Relaxed crystal structures

Sc2ZrS4 (I4/mmm), relaxed in r2SCAN:
{"group": "I4/mmm", "cell": {"a": 5.152, "c": 10.324}, "sites": [["Zr", "2a", 0, 0, 0], ["Sc", "4d", 0, 0.5, 0.25], ["S", "4c", 0, 0.5, 0], ["S", "4e", 0, 0, 0.2558]]}

Fe4N3 (I4/mmm), relaxed in r2SCAN:
{"group": "I4/mmm", "cell": {"a": 4.024, "c": 8.05}, "sites": [["N", "2a", 0, 0, 0], ["N", "4d", 0, 0.5, 0.25], ["Fe", "4c", 0, 0.5, 0], ["Fe", "4e", 0, 0, 0.2828]]}

Y2ScS4 (I4/mmm), relaxed in r2SCAN:
{"group": "I4/mmm", "cell": {"a": 5.419, "c": 10.803}, "sites": [["Sc", "2a", 0, 0, 0], ["Y", "4d", 0, 0.5, 0.25], ["S", "4c", 0, 0.5, 0], ["S", "4e", 0, 0, 0.2396]]}

Y3S4 (I4/mmm), relaxed in r2SCAN:
{"group": "I4/mmm", "cell": {"a": 5.504, "c": 10.952}, "sites": [["Y", "2a", 0, 0, 0], ["Y", "4d", 0, 0.5, 0.25], ["S", "4c", 0, 0.5, 0], ["S", "4e", 0, 0, 0.249]]}

La2FeO4 (I4/mmm), relaxed in r2SCAN:
{"group": "I4/mmm", "cell": {"a": 4.024, "c": 12.705}, "sites": [["Fe", "2a", 0, 0, 0], ["O", "4d", 0, 0.5, 0.25], ["O", "4c", 0, 0.5, 0], ["La", "4e", 0, 0, 0.3497]]}

La2CoO4 (I4/mmm), relaxed in r2SCAN:
{"group": "I4/mmm", "cell": {"a": 4.013, "c": 12.626}, "sites": [["Co", "2a", 0, 0, 0], ["O", "4d", 0, 0.5, 0.25], ["O", "4c", 0, 0.5, 0], ["La", "4e", 0, 0, 0.3509]]}

Ni4H3 (I4/mmm), relaxed in r2SCAN:
{"group": "I4/mmm", "cell": {"a": 3.631, "c": 7.282}, "sites": [["H", "2a", 0, 0, 0], ["H", "4d", 0, 0.5, 0.25], ["Ni", "4c", 0, 0.5, 0], ["Ni", "4e", 0, 0, 0.2498]]}
